Relaxed structures from a DFT study of a Si dangling bond (backed by three Si, a centre of the Pb family) near the interface of SiO2 on Si(111)

They can include metastable forms and reference structures, such as a clean host or a free molecule. Learned potentials proposed many of the starting structures, and made any amorphous part.

A periodic cell (H11O170Si364, net moment 1 μB), relaxed in HSE06:
545
Lattice="11.5491 13.3358 0 -11.5491 13.3358 0 -0.2515 0.7446 30.4363" pbc="T T T"
Si -2.004 3.619 0.562
Si -2.006 16.955 0.558
Si -0.106 0.283 0.702
Si 0.026 6.903 0.741
Si 3.756 6.932 0.74
Si -5.948 10.337 0.694
Si -1.964 10.262 0.68
Si 1.848 10.28 0.737
Si 5.597 10.339 0.69
Si -3.94 13.545 0.658
Si 7.607 13.544 0.659
Si -0.104 13.617 0.695
Si 0.026 20.24 0.74
Si 3.755 20.268 0.74
Si -1.966 23.597 0.68
Si 1.848 23.616 0.737
Si 1.957 3.456 0.756
Si -7.77 13.731 0.799
Si 3.779 13.733 0.799
Si 1.957 16.794 0.757
Si -5.874 16.937 0.84
Si 5.675 16.937 0.84
Si -3.932 6.856 0.857
Si -3.933 20.193 0.857
Si -0.088 2.507 1.449
Si -3.961 9.172 1.356
Si 7.585 9.173 1.354
Si 1.852 12.524 1.449
Si -3.899 15.803 1.407
Si -0.089 15.842 1.444
Si 7.65 15.802 1.407
Si 1.897 5.724 1.491
Si -1.938 5.803 1.487
Si -0.059 9.14 1.499
Si -7.797 9.154 1.524
Si 3.751 9.154 1.525
Si -9.698 12.524 1.451
Si -5.875 12.526 1.511
Si -2.006 12.477 1.476
Si 5.673 12.526 1.512
Si 9.542 12.476 1.477
Si -1.938 19.14 1.484
Si 1.896 19.061 1.492
Si -0.059 22.476 1.499
Si -5.887 19.156 1.591
Si 5.662 19.156 1.59
Si -7.728 15.841 1.768
Si 3.821 15.842 1.77
Si -0.08 2.494 3.825
Si -1.966 5.802 3.842
Si -0.075 9.143 3.847
Si -3.935 9.161 3.757
Si 7.612 9.162 3.756
Si -9.704 12.5 3.822
Si -2.003 12.483 3.831
Si 1.845 12.501 3.82
Si 9.544 12.482 3.833
Si -3.904 15.809 3.794
Si -0.08 15.83 3.821
Si 7.645 15.808 3.795
Si -1.966 19.138 3.84
Si -0.075 22.479 3.847
Si 1.87 5.777 3.854
Si -7.777 9.153 3.869
Si 3.772 9.153 3.869
Si -5.861 12.499 3.863
Si 5.688 12.498 3.864
Si 1.87 19.113 3.854
Si -5.867 19.161 3.92
Si 5.682 19.16 3.919
Si -7.76 15.826 4.055
Si 3.789 15.825 4.056
Si -3.909 4.699 4.603
Si -2.016 8.042 4.596
Si 1.849 8.017 4.616
Si -5.837 8.062 4.635
Si 5.711 8.063 4.636
Si -7.789 11.384 4.637
Si -3.929 11.366 4.604
Si -0.074 11.375 4.612
Si 3.76 11.384 4.638
Si 7.619 11.366 4.607
Si -1.993 14.706 4.615
Si 9.555 14.705 4.617
Si -3.91 18.036 4.601
Si -0.06 18.032 4.649
Si -2.017 21.378 4.594
Si 1.849 21.353 4.616
Si -0.075 24.711 4.612
Si -0.06 4.697 4.651
Si 3.776 4.724 4.733
Si -9.726 14.701 4.667
Si -5.806 14.703 4.678
Si 1.823 14.701 4.666
Si 5.743 14.703 4.679
Si 3.777 18.059 4.732
Si -3.913 4.708 6.962
Si -0.067 4.704 6.998
Si -2.009 8.041 6.967
Si 1.85 8.029 6.969
Si -5.84 8.056 6.99
Si 5.708 8.057 6.992
Si -7.783 11.379 6.995
Si -3.922 11.364 6.967
Si -0.08 11.374 6.969
Si 3.765 11.38 6.997
Si 7.626 11.364 6.969
Si -9.72 14.698 7.022
Si -5.824 14.699 7.02
Si -1.999 14.706 6.976
Si 1.829 14.697 7.021
Si 5.724 14.698 7.021
Si 9.549 14.705 6.978
Si -3.914 18.045 6.96
Si -0.067 18.04 6.997
Si -2.009 21.377 6.966
Si 1.851 21.365 6.968
Si -0.081 24.71 6.969
Si 3.776 4.717 7.057
Si 3.777 18.052 7.056
Si -0.095 0.247 7.791
Si -1.999 3.595 7.756
Si 1.846 3.591 7.794
Si -3.925 6.928 7.772
Si -0.076 6.934 7.759
Si 3.78 6.947 7.781
Si -5.848 10.275 7.774
Si -1.998 10.261 7.765
Si 1.835 10.252 7.752
Si 5.7 10.276 7.778
Si -7.772 13.601 7.788
Si -3.908 13.578 7.774
Si -0.095 13.583 7.791
Si 3.777 13.601 7.791
Si 7.64 13.577 7.778
Si -5.826 16.933 7.765
Si -2 16.932 7.751
Si 1.847 16.926 7.793
Si 5.724 16.932 7.767
Si -3.926 20.266 7.772
Si -0.076 20.27 7.757
Si 3.781 20.282 7.779
Si -1.999 23.597 7.766
Si 1.835 23.587 7.751
Si -2.002 3.601 10.104
Si 1.847 3.595 10.138
Si -3.928 6.933 10.136
Si -0.066 6.935 10.117
Si 3.778 6.936 10.125
Si 1.827 10.244 10.105
Si -5.848 10.272 10.13
Si -1.997 10.266 10.13
Si 5.7 10.274 10.135
Si -3.92 13.578 10.123
Si -0.1 13.581 10.147
Si 7.627 13.577 10.129
Si 11.447 13.582 10.147
Si -5.821 16.933 10.107
Si -2.004 16.94 10.097
Si 1.849 16.93 10.137
Si 5.729 16.932 10.109
Si -3.929 20.271 10.136
Si -0.066 20.272 10.116
Si 3.779 20.27 10.122
Si -1.998 23.602 10.132
Si 1.827 23.58 10.104
Si -7.775 13.602 10.152
Si 3.774 13.601 10.156
Si -0.092 2.483 10.888
Si -1.987 5.828 10.885
Si 1.861 5.819 10.913
Si -0.09 9.142 10.944
Si -7.785 9.159 10.877
Si -3.918 9.164 10.915
Si 3.763 9.161 10.883
Si -9.713 12.46 10.883
Si -5.844 12.486 10.934
Si 1.837 12.459 10.888
Si 5.702 12.487 10.946
Si -3.906 15.802 10.884
Si -0.095 15.821 10.879
Si 7.643 15.801 10.89
Si -7.75 15.851 10.89
Si 3.8 15.851 10.894
Si -5.859 19.144 10.911
Si 5.691 19.143 10.911
Si -1.988 19.166 10.883
Si 1.861 19.155 10.909
Si -3.919 22.502 10.918
Si -0.09 22.478 10.944
Si -2.024 12.476 10.96
Si 9.525 12.477 10.964
Si -0.089 2.486 13.228
Si -1.972 5.832 13.231
Si 3.755 9.16 13.223
Si -9.724 12.444 13.227
Si 1.825 12.444 13.233
Si -3.894 15.798 13.23
Si -0.096 15.827 13.216
Si 7.653 15.796 13.238
Si -7.737 15.878 13.235
Si 3.812 15.878 13.24
Si -1.974 19.171 13.228
Si 3.756 22.491 13.215
Si 1.871 5.818 13.273
Si -0.105 9.131 13.32
Si -3.915 9.167 13.275
Si -5.85 12.488 13.298
Si -2.052 12.485 13.332
Si 5.696 12.49 13.314
Si 9.497 12.486 13.336
Si -5.867 19.134 13.268
Si 5.683 19.131 13.268
Si 1.871 19.154 13.269
Si -3.917 22.506 13.278
Si -0.106 22.469 13.32
Si -9.668 14.708 13.835
Si 1.873 14.713 13.818
Si -5.859 8.045 13.941
Si 5.689 8.047 13.944
Si -3.89 18.033 13.928
Si 7.659 18.031 13.932
Si -0.058 4.703 14.021
Si -7.787 11.359 14.021
Si 3.759 11.365 14.045
Si -5.837 14.74 14.022
Si 5.708 14.74 14.041
Si -0.06 18.042 14.014
Si 1.861 21.372 14.047
Si -2.042 8.013 14.129
Si 1.862 8.036 14.051
Si -0.125 11.37 14.064
Si -1.983 14.723 14.107
Si 9.567 14.723 14.115
Si -2.043 21.351 14.129
Si -0.123 24.708 14.066
Si -3.965 11.355 14.181
Si 7.584 11.357 14.188
Si -7.784 18.065 14.18
Si 3.764 18.067 14.18
Si -9.628 14.684 16.116
Si 1.905 14.693 16.1
Si -3.867 17.998 16.24
Si 7.684 17.995 16.244
Si -5.864 8.042 16.255
Si 5.683 8.049 16.258
Si -0.026 4.713 16.367
Si 1.872 8.039 16.404
Si -7.82 11.344 16.366
Si -0.186 11.362 16.419
Si 3.723 11.355 16.402
Si -5.84 14.749 16.365
Si 5.701 14.753 16.395
Si -0.029 18.052 16.36
Si 1.871 21.374 16.399
Si -0.183 24.701 16.422
Si -2.08 7.948 16.523
Si -1.954 14.746 16.496
Si 9.595 14.745 16.506
Si -2.082 21.286 16.524
Si -4.013 11.333 16.599
Si 7.539 11.336 16.608
Si -7.785 18.073 16.623
Si 3.761 18.075 16.622
Si -7.758 13.585 17.021
Si 0.059 13.623 17.047
Si 3.764 13.607 16.984
Si 1.811 3.452 17.146
Si -4.105 6.792 17.149
Si 1.751 10.275 17.103
Si -11.485 13.626 17.058
Si 1.806 16.792 17.139
Si -4.108 20.13 17.15
Si 1.758 23.612 17.09
Si -1.939 3.68 17.231
Si -0.045 6.927 17.167
Si -3.943 13.643 17.165
Si 7.603 13.644 17.181
Si -5.756 16.982 17.151
Si -1.94 17.017 17.223
Si 5.791 16.988 17.157
Si -0.047 20.265 17.163
Si 3.848 7.056 17.302
Si -5.999 10.155 17.267
Si -2.071 10.168 17.3
Si 5.553 10.161 17.278
Si 3.846 20.392 17.299
Si -2.067 23.505 17.305
H -7.814 13.62 18.499
O -10.998 13.796 18.634
O 0.544 13.788 18.622
O 1.525 2.995 18.723
O -4.641 6.476 18.701
O 1.625 10.3 18.732
O 1.513 16.329 18.712
O -4.643 19.806 18.7
O 1.643 23.639 18.72
O -4.112 13.857 18.79
O 7.434 13.861 18.806
O -5.417 17.22 18.756
O 6.13 17.228 18.761
O -1.824 3.911 18.869
O 4.139 7.445 18.903
O -6.306 9.85 18.88
O 5.254 9.846 18.889
O -2.016 9.962 18.946
O -1.824 17.248 18.86
O 4.134 20.784 18.9
O -2.006 23.298 18.952
Si 0.172 6.814 19.497
Si -10.345 14.968 19.541
Si 1.223 14.952 19.519
Si 0.17 20.155 19.492
Si -4.99 18.513 19.643
Si 6.559 18.521 19.646
Si -7.009 8.729 19.847
H 1.215 5.83 19.862
Si 4.546 8.725 19.851
H 1.216 19.175 19.86
O -1.286 6.265 20.043
O -1.286 19.602 20.037
O 0.613 8.27 20.112
O -3.558 11.688 20.115
O 7.98 11.677 20.105
O 0.608 21.616 20.101
Si 1.615 22.894 20.143
Si -2.028 4.821 20.204
Si 1.617 9.551 20.153
Si -3.505 13.294 20.159
Si 8.038 13.283 20.169
O 2.596 14.422 20.19
Si -2.027 18.155 20.196
O -1.993 13.807 20.334
O 9.552 13.788 20.348
O -8.999 14.435 20.258
Si -2.648 10.382 20.372
O -3.618 18.249 20.449
Si -2.645 23.718 20.374
O -3.619 4.918 20.452
O 3.148 9.192 20.512
O 3.143 22.53 20.513
O 0.14 1.898 20.719
O 0.182 15.204 20.724
O -6.233 18.712 20.674
O 5.315 18.722 20.673
O -3.57 9.241 21.038
O -3.558 22.572 21.043
O -6.018 8.493 21.128
O 5.537 8.489 21.133
O 1.123 10.627 21.239
O 1.117 23.977 21.22
O -1.488 10.687 21.429
O -4.334 13.833 21.399
O 7.221 13.811 21.42
Si -0.886 14.217 21.428
Si 10.652 14.224 21.437
O -1.493 24.051 21.433
O -1.425 4.147 21.522
O -6.777 14.723 21.545
O 4.783 14.715 21.535
O -1.417 17.475 21.507
Si 3.183 14.785 21.648
Si -8.374 14.799 21.693
O -0.16 12.874 21.936
O -0.146 26.228 21.942
Si 6.723 9.149 22.045
Si -4.834 9.152 22.043
Si -0.118 11.266 22.025
Si -0.114 24.618 22.021
O -8.825 16.294 22.132
O 2.719 16.278 22.083
Si -6.353 18.842 22.283
Si 5.197 18.845 22.283
Si -5.511 14.215 22.392
Si 6.036 14.206 22.398
O 1.4 6.819 22.593
O -5.234 10.61 22.613
O 6.324 10.611 22.61
O -1.504 15.105 22.639
O 1.404 20.166 22.592
O -4.902 6.079 22.682
O 10.033 15.108 22.65
O -4.904 19.418 22.678
O 3.949 6.436 22.769
O -8.898 13.775 22.839
O 2.641 13.761 22.79
O 3.956 19.781 22.77
Si -1.114 3.339 22.868
Si -1.108 16.672 22.857
H 0.615 7.222 22.964
H 0.626 20.578 22.967
O -6.423 17.435 23.074
O 5.123 17.433 23.066
O 0.429 3.44 23.235
O 0.435 16.775 23.22
O -5.953 12.967 23.282
O 5.584 12.961 23.288
O -4.428 8.39 23.434
O -4.954 15.335 23.394
O 6.586 15.33 23.4
O -4.423 21.725 23.437
Si 1.991 3.386 23.517
Si 2.001 16.711 23.476
O 0.016 24.161 23.55
Si 2.559 6.337 23.617
O 0.002 10.821 23.558
Si 2.561 19.669 23.61
Si -5.501 11.559 23.886
Si 6.048 11.553 23.886
Si -4.51 6.883 24.008
O 2.463 18.126 24.033
Si -4.508 20.217 24.007
O -1.853 4.001 24.126
O 2.453 4.802 24.071
Si 5.988 16.61 24.149
O -1.852 17.333 24.113
Si -5.555 16.608 24.152
Si -9.276 14.036 24.4
Si 2.277 14.023 24.355
O -3.115 6.316 24.631
O 0.763 13.584 24.647
O -9.207 15.625 24.649
O 2.362 15.611 24.602
O -3.111 19.648 24.625
O -10.791 13.586 24.673
O 4.826 11.031 24.795
O -6.725 11.051 24.8
O -4.32 17.388 24.806
O 7.225 17.391 24.8
O 2.303 10.858 24.945
O -4.213 11.747 24.865
O 7.333 11.748 24.866
H -1.679 13.096 24.887
H 9.865 13.095 24.895
O 2.369 7.138 25.02
Si 0.721 10.57 24.968
O 2.366 20.45 25.024
Si 0.726 23.907 24.964
O 2.304 24.209 24.952
Si -2.902 4.751 25.064
Si -2.894 18.083 25.059
O -5.731 19.96 25.058
O 5.816 19.962 25.059
O 0.579 9.012 25.309
O -8.236 13.244 25.345
O 3.316 13.23 25.302
O 0.594 22.344 25.296
O -6.526 16.198 25.373
O 5.019 16.207 25.374
Si -7.998 11.661 25.581
Si 3.55 11.651 25.566
Si -0.418 13.062 25.625
Si -0.428 26.39 25.638
O 0.024 11.55 26.046
O 0.014 24.873 26.044
Si 1.468 7.926 26.104
Si 1.471 21.255 26.1
Si -4.011 11.972 26.458
Si 7.536 11.975 26.458
O -2.455 4.639 26.615
O -2.443 17.974 26.608
Si -5.806 19.611 26.641
Si 5.745 19.612 26.643
O 7.515 13.54 26.849
O -2.61 11.297 26.91
O 8.936 11.299 26.911
O -4.035 13.536 26.85
O -0.552 13.974 26.939
Si -6.455 16.596 26.937
Si 5.096 16.601 26.937
O 0.342 7.124 26.973
O 10.985 13.957 26.958
O -5.748 18.051 27.038
O 5.811 18.052 27.04
O 0.34 20.463 26.97
O -4.502 7.037 27.171
O 2.466 8.579 27.199
O -7.783 11.45 27.173
O 3.764 11.459 27.161
O -4.501 20.366 27.172
O 2.471 21.91 27.193
O 4.374 6.81 27.271
O -5.185 11.249 27.267
O 6.362 11.257 27.27
O 4.375 20.139 27.276
O -7.905 16.661 27.615
O 3.647 16.671 27.618
O -5.621 15.472 27.725
O 5.925 15.47 27.723
O -0.611 3.144 27.801
O -0.917 9.37 27.801
O -3.053 15.739 27.802
O 8.492 15.74 27.812
O -0.606 16.485 27.81
O -0.92 22.707 27.797
Si -2.123 3.702 27.894
O -9.971 15.117 27.937
O 1.584 15.123 27.936
Si -2.12 17.038 27.891
Si 3.762 8.083 28.028
O -6.667 9.232 28.034
O 4.878 9.239 28.03
Si -6.534 10.835 28.005
Si 5.008 10.843 28.001
Si -4.241 14.688 27.963
Si 7.304 14.687 27.965
Si -0.012 14.996 28.046
Si 3.763 21.415 28.029
Si -0.018 1.657 28.051
O -2.076 7.05 28.107
Si -0.639 7.786 28.086
Si -2.234 10.272 28.1
O -2.076 20.386 28.109
Si -0.64 21.123 28.084
Si -2.237 23.607 28.098
Si -3.571 7.63 28.309
O -3.472 9.238 28.268
Si -3.572 20.964 28.308
O -3.475 22.573 28.262
Si -8.852 15.977 28.715
Si 2.701 15.983 28.717
O -2.318 4.419 29.338
O -2.325 17.754 29.334
O -0.447 1.083 29.497
O 0.011 7.619 29.546
O 3.393 7.682 29.535
O -2.068 11.098 29.473
O -6.479 11.352 29.524
O 5.058 11.357 29.522
O -4.232 14.082 29.457
O 7.31 14.079 29.457
O -0.442 14.41 29.488
O 0.012 20.958 29.544
O 3.388 21.017 29.535
O -2.071 24.431 29.472
O 1.994 3.817 29.601
O -8.034 14.917 29.639
O 3.519 14.922 29.639
O 1.997 17.158 29.602
O -4.263 7.224 29.692
H 1.61 10.985 29.682
O -4.265 20.562 29.692
H 1.61 24.323 29.682
H -6.286 17.698 29.796
H 5.263 17.697 29.797
